Relaxed structures from a DFT study of interstitial H in amorphous In-Ga-Zn oxide (In:Ga:Zn = 3:1:2)

They can include metastable forms and reference structures, such as a clean host or a free molecule. Learned potentials proposed many of the starting structures, and made any amorphous part.

A periodic cell (Ga12HIn36O96Zn24, charge +1), relaxed in r2SCAN:
169
Lattice="13.0138 0 0 0 13.0138 0 0 0 13.0138" pbc="T T T"
O 12.368 2.773 0.042
In 8.604 4.414 0.226
O 1.886 0.691 0.268
O 10.765 0.158 0.415
O 3.301 3.101 0.368
In 5.378 4.305 0.42
O 4.681 9.681 0.432
H 1.25 1.382 0.523
O 7.579 12.962 0.495
O 1.956 8.141 0.615
O 4.531 12.955 0.571
Zn 10.7 9.266 1.02
In 1.289 10.027 0.965
O 7 3.132 1.233
O 9.515 10.787 1.243
Zn 12.11 11.972 1.225
In 1.109 6.393 1.319
Ga 9.252 12.629 1.276
O 12.432 5.097 1.417
Zn 10.795 6.153 1.496
O 7.349 8.319 1.635
O 4.609 7.155 1.734
Ga 12.392 3.28 1.831
Zn 2.849 12.893 1.81
Zn 6.124 12.725 1.866
O 12.379 10.003 2.046
O 9.082 5.273 2.112
In 5.404 9.018 2.205
Zn 8.172 10.043 2.295
O 2.537 11.085 2.287
In 2.782 3.278 2.389
O 10.36 7.822 2.381
O 2.423 5.312 2.543
O 0.857 2.547 2.575
O 4.826 4.275 2.567
O 6.406 10.938 2.637
O 10.868 2.768 2.7
O 12.65 12.838 2.86
O 9.225 0.183 3.026
O 3.24 1.28 3.041
In 8.32 7.184 3.139
Ga 4.639 6.067 3.206
O 0.408 7.095 3.169
In 6.29 2.986 3.291
O 6.168 0.831 3.458
In 12.06 8.529 3.596
In 11.068 0.933 3.701
In 9.695 4.097 3.827
Zn 1.174 1.111 3.933
O 6.323 6.52 3.995
O 4.545 9.308 4.089
O 8.199 9.252 4.121
O 8.014 2.977 4.336
In 2.849 10.654 4.328
Zn 12.862 11.456 4.264
In 1.597 6 4.44
O 0.743 9.683 4.502
In 8.027 0.79 4.704
O 8.908 5.902 4.686
O 3.65 6.449 4.732
In 6.356 10.546 4.745
In 4.381 0.778 4.794
O 11.388 4.711 5.011
O 1.581 12.241 4.953
O 11.116 11.673 5.146
O 12.592 1.452 5.151
O 4.976 2.774 5.175
O 1.46 4.148 5.28
O 10.902 8.366 5.336
O 4.58 11.759 5.333
In 9.652 10.173 5.414
O 7.979 11.668 5.501
O 9.848 1.481 5.603
O 2.503 1.551 5.629
Zn 7.148 5.765 5.572
Zn 3.147 3.401 5.799
In 4.418 8.037 5.837
In 12.635 3.369 6.033
In 10.359 6.298 6.094
O 1.106 7.214 6.162
Ga 1.038 9.056 6.199
O 2.871 9.604 6.334
O 6.109 9.281 6.446
O 6.801 0.878 6.464
Ga 1.677 0.214 6.588
In 11.248 0.232 6.649
O 6.603 4.542 6.945
O 8.071 6.801 7.096
In 5.926 2.592 7.176
Zn 9.637 2.612 7.282
O 9.871 4.569 7.395
Ga 7.558 8.526 7.371
O 9.186 9.499 7.382
O 12.817 9.533 7.438
O 0.107 12.74 7.438
O 3.753 4.015 7.515
In 4.143 11.068 7.478
In 7.634 12.267 7.527
O 11.602 2.142 7.727
Ga 0.396 6.45 7.659
O 11.596 6.824 7.74
O 4.575 7.188 7.715
O 3.066 12.788 7.709
O 0.103 4.599 7.777
O 9.62 12.58 7.835
Zn 5.042 5.386 7.872
Zn 11.049 8.724 7.906
O 1.417 2.133 8.517
In 8.028 5.052 8.526
O 5.921 11.643 8.53
O 8.151 2.794 8.636
In 2.046 4.166 8.699
In 0.148 11.108 8.686
O 5.008 1.785 8.896
In 11.207 4.94 9.036
O 1.734 6.388 8.951
Zn 3.052 1.211 9.104
Zn 3.348 7.596 9.062
Ga 12.723 1.975 9.25
O 7.142 8.711 9.156
O 3.801 9.72 9.155
O 6.048 4.931 9.597
Zn 10.049 12.312 9.701
O 1.79 11.466 9.79
Zn 5.523 0.119 9.886
O 9.407 5.651 9.942
O 10.727 8.667 9.851
O 11.618 11.31 9.996
In 8.835 9.359 10.134
Zn 5.028 3.295 10.18
In 5.633 9.642 10.157
O 10.093 1.121 10.257
Ga 8.495 2.009 10.265
O 11.984 3.389 10.283
O 0.674 9.036 10.328
O 3.097 3.634 10.378
O 8.525 11.321 10.407
Ga 2.365 9.824 10.539
O 12.206 6.151 10.555
O 12.908 0.835 10.712
O 7.148 0.822 10.758
Zn 0.968 7.095 10.796
O 2.943 8.001 10.914
O 3.414 0.569 10.969
Zn 5.864 6.118 11.048
In 10.368 7.022 11.293
In 12.036 9.799 11.311
O 5.614 11.415 11.299
O 5.741 7.999 11.538
In 1.397 12.615 11.483
Zn 7.473 12.131 11.723
In 11.238 1.503 11.898
O 8.793 8.277 11.898
O 5.417 2.583 12.016
O 8.778 2.735 11.998
Zn 2.711 4.51 11.996
In 12.338 4.628 12.06
O 2.648 10.836 12.178
O 1.203 5.639 12.308
O 4.276 5.66 12.276
Ga 3.868 1.542 12.473
O 11.596 8.31 12.646
Zn 7.132 1.786 12.717
O 10.401 5.413 12.688
O 6.993 5.629 12.695
O 0.061 11.24 12.678
Ga 4.374 11.295 12.677
Zn 7.275 7.645 12.827
In 3.896 7.732 12.783

A periodic cell (Ga12HIn36O96Zn24, charge +1), relaxed in HSE06:
169
Lattice="13.0138 0 0 0 13.0138 0 0 0 13.0138" pbc="T T T"
O 12.285 2.786 0.025
O 1.853 0.661 0.299
In 8.605 4.347 0.291
O 10.781 0.133 0.448
O 3.31 3.069 0.361
In 5.36 4.237 0.429
O 4.691 9.676 0.425
O 1.966 8.1 0.54
O 4.54 12.941 0.545
O 7.574 12.949 0.496
H 1.248 1.345 0.619
In 1.311 9.997 0.901
Zn 10.68 9.228 0.968
O 6.976 3.086 1.244
Zn 12.092 11.893 1.243
In 1.101 6.382 1.295
O 9.561 10.78 1.335
Ga 9.248 12.605 1.261
O 12.422 5.109 1.395
Zn 10.77 6.143 1.485
O 7.347 8.305 1.721
Ga 12.371 3.297 1.809
O 4.619 7.184 1.776
Zn 2.859 12.841 1.781
Zn 6.143 12.727 1.865
O 12.415 9.95 1.976
O 9.075 5.271 2.153
In 5.408 9.053 2.206
Zn 8.186 10.03 2.335
O 2.536 11.033 2.268
In 2.753 3.264 2.362
O 10.361 7.814 2.37
O 0.837 2.511 2.488
O 2.379 5.275 2.505
O 4.814 4.28 2.563
O 6.422 10.943 2.648
O 10.86 2.811 2.706
O 12.604 12.811 2.876
O 9.23 0.222 2.998
O 3.198 1.265 3.004
O 0.449 7.109 3.147
Ga 4.709 6.073 3.219
In 8.342 7.189 3.204
In 6.277 3.002 3.291
O 6.15 0.856 3.439
In 12.087 8.534 3.535
In 11.062 0.971 3.666
Zn 1.137 1.097 3.882
In 9.686 4.121 3.854
O 6.378 6.457 4
O 4.571 9.328 4.089
O 8.198 9.245 4.163
O 8.015 2.997 4.293
In 2.837 10.639 4.307
Zn 12.837 11.476 4.313
In 1.633 6.011 4.41
O 0.7 9.698 4.506
In 8.035 0.829 4.643
In 4.347 0.788 4.722
O 3.668 6.486 4.696
O 8.946 5.945 4.774
In 6.361 10.563 4.751
O 1.595 12.248 4.901
O 11.423 4.69 4.983
O 12.579 1.476 5.109
O 4.941 2.771 5.134
O 1.454 4.151 5.212
O 11.101 11.639 5.21
O 10.952 8.346 5.271
O 4.573 11.793 5.292
In 9.66 10.134 5.419
O 7.988 11.701 5.446
O 9.842 1.492 5.592
O 2.51 1.553 5.612
Zn 7.162 5.812 5.645
Zn 3.121 3.41 5.792
In 4.391 8.077 5.839
In 12.67 3.364 6.019
In 10.531 6.307 6.022
O 1.119 7.202 6.154
Ga 1.019 9.045 6.182
O 2.847 9.61 6.266
O 6.881 0.995 6.415
Ga 1.699 0.199 6.533
O 6.052 9.366 6.483
In 11.213 0.25 6.638
O 6.593 4.5 6.952
In 5.845 2.605 7.111
Zn 9.649 2.668 7.269
O 7.753 6.834 7.25
O 9.178 9.43 7.329
O 0.101 12.763 7.342
O 9.872 4.645 7.353
In 4.233 11.105 7.421
In 7.681 12.373 7.419
O 3.726 4.073 7.485
Ga 7.481 8.605 7.471
O 12.864 9.476 7.507
O 11.614 2.162 7.696
O 0.142 4.629 7.749
Ga 0.414 6.478 7.669
O 11.615 6.849 7.744
O 4.512 7.199 7.689
O 3.018 12.737 7.705
Zn 5.063 5.418 7.873
O 9.637 12.555 7.877
Zn 11.005 8.739 7.993
O 5.974 11.832 8.382
O 1.405 2.152 8.531
In 8.009 5.055 8.527
In 0.178 11.172 8.585
O 8.249 2.838 8.687
In 2.046 4.167 8.691
O 4.967 1.818 8.847
In 11.175 4.959 9.007
O 1.708 6.445 9.008
Zn 3.245 7.691 8.981
O 3.784 9.813 9.02
Zn 3.018 1.165 9.092
Ga 12.706 2.003 9.248
O 7.096 9.001 9.234
O 6.035 4.925 9.601
Zn 5.622 0.174 9.743
Zn 10.079 12.274 9.748
O 1.713 11.452 9.826
O 9.391 5.662 9.922
O 10.62 8.683 9.902
O 11.679 11.255 9.905
Zn 5 3.296 10.161
O 11.988 3.432 10.231
O 10.14 1.112 10.267
Ga 8.551 2.005 10.282
In 5.398 9.392 10.31
O 3.09 3.692 10.364
In 8.745 9.377 10.367
O 0.797 8.92 10.509
Ga 2.394 9.878 10.54
O 12.132 6.13 10.55
O 7.189 0.791 10.714
O 12.902 0.851 10.705
Zn 0.849 7.021 10.828
O 3.386 8.274 10.871
O 8.876 11.29 10.893
O 3.324 0.592 10.973
Zn 5.896 6.025 11.117
O 5.612 11.304 11.248
In 10.334 7 11.3
In 12.069 9.782 11.253
In 1.364 12.626 11.503
O 5.866 7.872 11.668
Zn 7.405 12.096 11.699
In 11.252 1.424 11.926
O 5.411 2.545 11.994
O 8.769 2.703 12.027
Zn 2.699 4.494 12.01
In 12.277 4.605 12.038
O 8.809 8.199 12.039
O 2.657 10.879 12.186
O 1.161 5.612 12.274
O 4.261 5.632 12.328
Ga 3.864 1.514 12.458
O 11.601 8.309 12.592
Ga 4.397 11.287 12.648
Zn 7.13 1.754 12.705
O 10.358 5.382 12.694
O 0.058 11.219 12.654
O 6.991 5.529 12.762
In 3.939 7.696 12.829
Zn 7.312 7.523 12.968

A periodic cell (Ga12In36O96Zn24), relaxed in r2SCAN:
168
Lattice="13.0138 0 0 0 13.0138 0 0 0 13.0138" pbc="T T T"
O 12.249 2.817 0.045
O 2.111 0.75 0.103
In 8.559 4.421 0.229
O 10.786 0.134 0.415
O 3.315 3.191 0.359
In 5.32 4.287 0.415
O 4.663 9.63 0.481
O 7.601 12.968 0.478
O 1.939 8.127 0.618
O 4.621 12.884 0.59
Zn 10.701 9.277 1.031
In 1.308 10.026 0.96
O 6.959 3.133 1.232
O 9.503 10.783 1.244
Zn 12.147 11.981 1.233
In 1.093 6.383 1.325
Ga 9.259 12.627 1.266
O 12.405 5.109 1.412
Zn 10.768 6.158 1.491
O 7.349 8.31 1.631
O 4.595 7.124 1.739
Zn 2.798 12.916 1.678
Ga 12.363 3.283 1.828
Zn 6.135 12.702 1.862
O 12.379 10.008 2.047
O 9.058 5.274 2.115
In 5.408 8.973 2.238
In 2.719 3.257 2.335
Zn 8.165 10.039 2.3
O 2.505 11.12 2.288
O 10.351 7.825 2.385
O 4.795 4.258 2.586
O 2.406 5.31 2.558
O 0.787 2.66 2.717
O 10.832 2.77 2.699
O 6.407 10.917 2.652
O 12.648 12.854 2.873
O 9.222 0.171 3.025
O 3.171 1.258 3.008
In 8.311 7.183 3.137
Ga 4.606 6.042 3.213
O 0.393 7.095 3.175
In 6.269 2.974 3.28
O 6.157 0.817 3.459
In 12.052 8.534 3.599
In 11.057 0.947 3.703
In 9.67 4.097 3.832
Zn 1.154 1.098 3.897
O 6.296 6.539 3.997
O 8.193 9.245 4.126
O 4.524 9.312 4.097
O 7.99 2.974 4.335
In 2.835 10.671 4.316
Zn 12.845 11.459 4.27
In 1.579 6.001 4.447
O 0.727 9.689 4.507
In 4.334 0.778 4.744
In 8.017 0.781 4.701
O 8.889 5.904 4.687
O 3.63 6.454 4.741
In 6.341 10.558 4.753
O 11.364 4.715 5.012
O 1.557 12.24 4.961
O 11.1 11.673 5.15
O 12.581 1.44 5.168
O 4.961 2.761 5.168
O 10.891 8.372 5.337
O 4.562 11.771 5.327
O 1.443 4.189 5.356
In 9.636 10.175 5.418
O 7.965 11.662 5.528
O 9.838 1.492 5.589
O 2.485 1.56 5.61
Zn 7.126 5.788 5.57
Zn 3.136 3.402 5.793
In 4.401 8.043 5.841
In 12.619 3.371 6.024
In 10.337 6.306 6.099
O 1.082 7.237 6.163
Ga 1.024 9.079 6.21
O 2.859 9.616 6.332
O 6.104 9.278 6.441
O 6.834 0.889 6.47
Ga 1.639 0.239 6.574
In 11.229 0.239 6.645
O 6.591 4.56 6.936
In 5.938 2.601 7.14
O 8.07 6.808 7.092
Zn 9.622 2.613 7.281
O 9.855 4.574 7.391
Ga 7.554 8.531 7.367
O 9.183 9.506 7.39
O 0.081 12.76 7.449
O 3.71 4.072 7.492
O 12.811 9.57 7.454
In 4.114 11.085 7.482
In 7.609 12.281 7.564
O 11.581 2.151 7.724
Ga 0.369 6.462 7.651
O 11.572 6.844 7.74
O 4.572 7.198 7.721
O 3.016 12.787 7.694
O 0.06 4.615 7.781
O 9.6 12.616 7.84
Zn 5.03 5.388 7.884
Zn 11.05 8.745 7.918
O 1.407 2.15 8.459
In 8.014 5.05 8.527
O 5.877 11.665 8.541
O 8.153 2.8 8.634
In 2.017 4.188 8.679
In 0.141 11.148 8.715
O 5.001 1.837 8.829
O 1.704 6.404 8.944
Zn 3.051 1.244 9.046
In 11.193 4.938 9.035
Zn 3.327 7.596 9.057
O 7.135 8.713 9.148
O 3.776 9.716 9.146
Ga 12.728 1.98 9.225
O 6.035 4.923 9.595
Zn 10.035 12.34 9.701
O 1.781 11.471 9.825
Zn 5.423 0.151 9.932
O 9.394 5.66 9.933
O 10.716 8.681 9.858
O 11.587 11.313 10.004
In 8.824 9.382 10.125
In 5.614 9.628 10.142
Zn 4.996 3.275 10.18
O 10.069 1.132 10.309
Ga 8.461 2.014 10.273
O 12.007 3.392 10.269
O 0.659 9.039 10.34
O 3.057 3.632 10.359
O 8.499 11.343 10.361
Ga 2.357 9.818 10.549
O 12.177 6.161 10.554
O 7.111 0.811 10.72
O 12.934 0.806 10.655
O 3.582 0.548 10.832
Zn 0.948 7.098 10.8
O 2.926 7.988 10.91
Zn 5.84 6.107 11.049
In 10.342 7.038 11.288
In 12.033 9.816 11.324
O 5.644 11.335 11.338
O 5.721 7.993 11.526
In 1.464 12.64 11.519
Zn 7.449 12.138 11.703
In 11.318 1.44 11.887
O 8.763 8.291 11.884
O 5.35 2.552 12.013
O 8.647 2.781 11.973
Zn 2.679 4.519 11.976
In 12.298 4.642 12.058
O 4.25 5.668 12.249
O 2.682 10.786 12.183
O 1.17 5.646 12.304
Ga 3.752 1.513 12.457
O 11.573 8.321 12.646
Zn 7.061 1.777 12.706
O 10.355 5.435 12.685
O 6.95 5.638 12.709
O 0.084 11.249 12.683
Ga 4.405 11.25 12.716
Zn 7.248 7.649 12.815
In 3.882 7.723 12.785

A periodic cell (Ga12HIn36O96Zn24, net moment 1 μB), relaxed in r2SCAN:
169
Lattice="13.0138 0 0 0 13.0138 0 0 0 13.0138" pbc="T T T"
O 12.114 2.739 0.056
In 8.591 4.292 0.243
O 3.343 3.417 0.318
O 4.994 9.435 0.319
O 10.731 0.095 0.378
In 5.361 4.296 0.373
O 7.573 12.963 0.471
O 1.926 8.091 0.638
Zn 10.376 9.053 0.697
O 4.694 12.622 0.732
In 1.328 10.058 0.909
O 6.969 3.075 1.179
Zn 11.91 11.76 1.182
Ga 9.221 12.609 1.252
O 12.413 5.039 1.404
In 1.084 6.337 1.392
O 9.664 10.773 1.381
Zn 10.764 6.06 1.501
Zn 2.957 12.956 1.541
O 7.395 8.273 1.724
Ga 12.336 3.211 1.829
O 4.636 7.108 1.796
Zn 6.192 12.665 1.914
H 1.271 12.882 1.887
O 12.522 10.043 2.043
O 9.081 5.184 2.18
O 2.712 11.014 2.196
In 2.794 3.268 2.322
O 10.37 7.775 2.276
In 5.469 8.976 2.251
Zn 8.27 10.007 2.362
O 0.854 2.606 2.53
O 4.874 4.272 2.554
O 2.445 5.3 2.595
O 6.511 10.874 2.676
O 12.476 12.773 2.818
O 10.91 2.728 2.868
O 9.227 0.167 3.021
O 3.214 1.295 3.035
O 0.418 7.013 3.243
In 8.38 7.138 3.2
In 6.331 2.984 3.281
Ga 4.702 6.021 3.269
In 12.095 8.525 3.406
O 6.183 0.828 3.467
Zn 1.101 0.914 3.456
In 11.063 0.876 3.849
In 9.715 4.097 3.934
O 6.398 6.468 4.016
O 8.26 9.17 4.147
O 4.584 9.293 4.091
In 2.843 10.653 4.246
Zn 12.812 11.386 4.204
O 8.045 2.939 4.368
In 1.668 5.958 4.514
O 0.741 9.679 4.488
In 8.026 0.723 4.677
O 1.555 12.316 4.718
In 4.379 0.805 4.763
O 8.987 5.956 4.832
O 3.718 6.443 4.787
In 6.355 10.54 4.756
O 12.95 1.435 5.134
O 5.019 2.819 5.146
O 11.465 4.67 5.068
O 11.054 8.337 5.181
O 11.085 11.693 5.162
O 1.546 4.093 5.327
O 4.541 11.769 5.293
In 9.722 10.085 5.357
O 7.998 11.611 5.527
O 9.876 1.422 5.632
Zn 7.181 5.905 5.686
Zn 3.225 3.378 5.92
In 4.448 8.07 5.883
In 10.616 6.38 6.048
O 2.859 1.456 6.113
In 12.742 3.322 6.072
O 1.158 7.174 6.239
Ga 1.018 9.018 6.17
O 2.856 9.577 6.207
Ga 1.339 0.379 6.26
O 6.843 0.838 6.411
O 6.151 9.305 6.438
In 10.921 0.069 6.86
O 6.595 4.558 6.942
In 6.063 2.585 7.08
Zn 9.654 2.726 7.246
O 9.369 9.299 7.229
O 12.873 12.878 7.337
O 9.84 4.689 7.37
O 7.705 6.878 7.356
In 3.936 11.138 7.359
Ga 7.621 8.676 7.451
O 12.964 9.534 7.541
In 7.411 12.15 7.532
O 3.625 4.247 7.601
O 11.53 2.182 7.686
O 2.345 12.41 7.651
O 0.093 4.65 7.83
Ga 0.423 6.494 7.769
O 11.636 6.932 7.823
O 4.583 7.283 7.798
Zn 5.065 5.466 7.862
O 9.367 12.389 8.025
Zn 11.099 8.894 8.161
O 5.576 11.908 8.4
O 1.32 2.182 8.467
In 0.442 11.324 8.489
Zn 2.976 1.088 8.638
O 8.17 2.789 8.594
In 8.004 5.08 8.553
O 4.912 1.883 8.669
In 1.996 4.139 8.818
In 11.168 4.925 9.021
Zn 3.221 7.676 9.041
O 7.256 9.66 8.986
O 3.632 9.779 8.975
O 1.726 6.404 9.13
Ga 12.643 1.934 9.21
O 6.041 4.939 9.593
O 11.687 11.088 9.605
Zn 10.038 12.059 9.836
Zn 5.289 0.193 9.899
Zn 5.031 3.301 10.007
O 9.386 5.654 9.981
O 10.473 8.675 9.999
In 5.446 9.508 10.054
O 1.658 11.385 10.062
O 10.056 0.971 10.201
Ga 8.463 1.887 10.191
O 11.922 3.342 10.264
O 3.449 0.64 10.578
O 7.073 0.706 10.611
O 12.859 0.761 10.64
O 3.026 3.498 10.568
O 12.155 6.053 10.566
O 0.898 8.849 10.574
In 8.534 9.236 10.602
Ga 2.468 9.841 10.635
Zn 0.789 7.019 10.939
O 3.661 8.319 10.917
Zn 6.037 6.176 11.022
O 6.608 8.038 11.114
In 12.14 9.843 11.183
O 8.948 11.158 11.151
O 5.611 11.27 11.239
In 10.409 6.995 11.326
In 1.441 12.708 11.577
Zn 7.395 12.079 11.666
In 11.199 1.381 11.846
O 5.336 2.609 11.879
O 8.651 2.664 11.911
Ga 3.496 1.976 11.956
Zn 2.761 4.768 11.975
In 12.272 4.535 12.073
O 4.389 5.82 12.159
O 1.135 5.65 12.334
O 2.757 10.757 12.305
O 9.039 8.226 12.398
Zn 6.99 1.718 12.633
O 11.765 8.335 12.561
O 0.066 11.27 12.627
O 10.349 5.348 12.699
O 7.015 5.587 12.737
Ga 4.524 11.116 12.747
In 3.841 7.708 12.922
O 2.277 0.948 12.972
Zn 7.336 7.542 12.97

A periodic cell (Ga12HIn36O96Zn24, net moment 1 μB), relaxed in HSE06:
169
Lattice="13.0138 0 0 0 13.0138 0 0 0 13.0138" pbc="T T T"
O 12.153 2.742 0.03
O 10.717 0.063 0.314
O 3.312 3.379 0.314
In 8.581 4.3 0.273
In 5.344 4.287 0.397
O 4.884 9.471 0.375
O 7.577 12.957 0.467
O 1.92 8.128 0.673
Zn 10.265 8.965 0.699
O 4.726 12.633 0.704
In 1.344 10.087 0.958
Zn 11.773 11.606 1.082
O 6.95 3.084 1.201
Ga 9.219 12.633 1.222
O 9.691 10.779 1.347
O 12.426 5.028 1.391
In 1.057 6.364 1.359
Zn 10.771 6.051 1.505
Zn 3.004 12.997 1.571
O 7.424 8.297 1.733
Ga 12.341 3.214 1.81
O 4.658 7.12 1.795
Zn 6.203 12.65 1.905
H 0.041 0.539 2.18
O 9.072 5.217 2.171
In 5.493 8.981 2.25
O 12.566 10.161 2.219
O 2.559 11.18 2.244
In 2.727 3.263 2.275
O 10.383 7.775 2.303
Zn 8.298 10.042 2.39
O 0.813 2.433 2.493
O 2.359 5.261 2.545
O 4.847 4.28 2.57
O 12.468 12.89 2.578
O 6.53 10.873 2.685
O 10.86 2.764 2.773
O 9.246 0.183 2.986
O 3.236 1.33 2.998
O 0.388 7.009 3.215
In 8.392 7.171 3.224
In 6.303 2.981 3.264
Ga 4.741 6.038 3.265
O 6.195 0.838 3.451
In 12.1 8.525 3.451
In 11.04 0.94 3.777
In 9.69 4.102 3.898
Zn 1.341 1.317 4.038
O 6.404 6.503 4.029
Zn 12.884 11.374 4.039
O 4.573 9.318 4.071
O 8.299 9.199 4.16
O 8.025 2.956 4.315
In 2.846 10.659 4.253
In 1.651 5.96 4.47
O 0.808 9.636 4.507
In 8.045 0.761 4.647
In 4.402 0.796 4.711
O 3.691 6.456 4.731
O 8.984 5.946 4.812
In 6.377 10.554 4.761
O 1.512 12.285 4.755
O 11.436 4.665 5.027
O 11.158 11.72 5.017
O 12.645 1.454 5.105
O 4.982 2.763 5.192
O 1.48 4.067 5.228
O 11.035 8.332 5.204
O 4.566 11.793 5.267
In 9.763 10.133 5.363
O 8.027 11.645 5.477
O 9.854 1.438 5.621
O 2.567 1.505 5.687
Zn 7.192 5.881 5.681
In 4.418 8.073 5.848
Zn 3.176 3.39 5.896
In 10.602 6.341 6.025
In 12.683 3.337 6.061
O 1.178 7.167 6.222
Ga 1.055 9.02 6.196
O 2.888 9.614 6.252
Ga 1.576 0.125 6.426
O 6.927 0.9 6.41
O 6.12 9.319 6.432
In 11.14 0.147 6.694
O 6.597 4.536 6.942
In 6.05 2.577 7.098
O 9.328 9.354 7.223
Zn 9.66 2.659 7.274
O 7.76 6.858 7.322
O 0.031 12.731 7.346
O 9.871 4.634 7.369
Ga 7.599 8.652 7.428
In 4.155 11.084 7.388
O 12.925 9.467 7.545
In 7.597 12.254 7.479
O 3.6 4.215 7.566
O 11.595 2.118 7.693
Ga 0.438 6.465 7.731
O 4.548 7.237 7.73
O 2.792 12.58 7.665
O 0.124 4.62 7.804
O 11.639 6.865 7.788
Zn 5.055 5.429 7.856
O 9.579 12.42 7.904
Zn 11.025 8.768 8.113
O 5.801 11.909 8.383
O 1.386 2.154 8.504
In 8.016 5.058 8.533
O 8.194 2.795 8.634
In 0.277 11.177 8.616
O 4.947 1.893 8.708
In 2.008 4.13 8.824
Zn 3.022 1.116 8.866
In 11.179 4.914 9.011
Zn 3.25 7.672 9.022
O 7.216 9.439 9.043
O 3.716 9.775 9.002
O 1.727 6.399 9.103
Ga 12.702 1.938 9.227
O 6.04 4.935 9.587
O 11.659 11.115 9.809
Zn 10.018 12.113 9.79
Zn 5.382 0.176 9.867
O 9.395 5.633 9.953
O 10.487 8.631 9.994
O 1.726 11.429 9.951
Zn 5.045 3.295 10.069
O 10.062 1.005 10.239
Ga 8.482 1.931 10.245
O 11.979 3.358 10.242
In 5.454 9.438 10.15
O 0.875 8.885 10.544
O 3.028 3.481 10.558
O 12.147 6.054 10.556
In 8.556 9.217 10.584
Ga 2.467 9.855 10.603
O 3.548 0.593 10.691
O 7.099 0.744 10.665
O 12.908 0.756 10.65
Zn 0.802 7.019 10.872
O 3.594 8.296 10.928
Zn 6.013 6.13 11.051
O 8.904 11.153 11.054
O 6.521 7.99 11.236
O 5.628 11.229 11.248
In 10.387 6.947 11.314
In 12.105 9.756 11.252
In 1.451 12.642 11.58
Zn 7.393 12.078 11.663
In 11.26 1.361 11.841
O 5.321 2.615 11.933
Ga 3.505 1.913 12.041
O 8.635 2.701 11.95
Zn 2.748 4.739 11.97
In 12.281 4.544 12.061
O 4.361 5.802 12.208
O 1.134 5.67 12.312
O 2.736 10.791 12.264
O 9.01 8.186 12.355
Zn 6.99 1.728 12.649
O 11.724 8.286 12.621
O 0.071 11.193 12.645
O 10.354 5.331 12.699
Ga 4.505 11.143 12.722
O 6.998 5.558 12.762
In 3.824 7.707 12.934
O 2.224 0.879 13.012
Zn 7.317 7.507 13.003
